Relaxed point defects in BaCuN (C2/c)

Each is one defect in a periodic cell, named by the atoms that it adds and removes. Nearby atoms may have rearranged, and its site needn't be the most stable one. Unless it was free, the lattice is the bulk crystal's, which may come from another functional.

One N vacancy (Ba18Cu18N17), relaxed in r2SCAN:
53
Lattice="7.2003 8.3613 0.0059 -14.4007 0 -0.0118 12.292 0 9.2692" pbc="T T T"
N 0.045 5.557 0.024
Cu -8.445 1.563 0.465
Cu -1.185 4.286 0.525
Cu 6.008 7.105 0.527
N -9.74 0.314 0.895
N -2.504 3.026 0.939
N 4.706 5.833 0.973
Ba -5.049 1.473 1.183
Ba -5.053 7.034 1.2
Ba 2.153 4.259 1.261
Ba -0.531 1.602 2.305
Ba 6.68 4.371 2.323
Ba -0.519 7.166 2.315
Ba 4.002 1.482 3.416
Ba -3.221 4.252 3.38
Ba 4.011 7.058 3.431
N -5.746 0.244 3.648
N 1.461 3.061 3.671
N 8.643 5.808 3.65
Cu -7.055 1.506 4.083
Cu 0.138 4.303 4.118
Cu 7.343 7.084 4.075
N -1.007 0.05 4.628
Cu -4.647 1.411 4.611
N 6.143 2.793 4.624
N -1.082 5.58 4.631
Cu 9.738 6.973 4.616
Cu 2.552 4.213 4.659
Cu -2.232 1.322 5.154
Cu 4.966 4.102 5.158
Cu 12.135 6.888 5.158
N -3.552 2.579 5.582
N 3.669 5.372 5.607
N 10.818 8.146 5.589
Ba 1.128 1.315 5.783
Ba 8.298 4.131 5.827
Ba 1.094 6.928 5.841
Ba 5.62 1.226 6.934
Ba -1.685 4.051 6.895
Ba 5.659 6.828 6.927
Ba 10.129 1.342 8.043
Ba 10.139 6.929 8.048
Ba 3.06 4.203 8.058
N 7.617 5.372 8.276
N 14.794 8.141 8.296
Cu 6.3 4.114 8.712
Cu 13.494 6.87 8.732
Cu -0.855 1.286 8.752
N -2.093 0.035 9.24
Cu 1.393 1.426 9.226
N 5.11 2.811 9.245
Cu 8.706 4.2 9.24
Cu 15.895 6.983 9.269
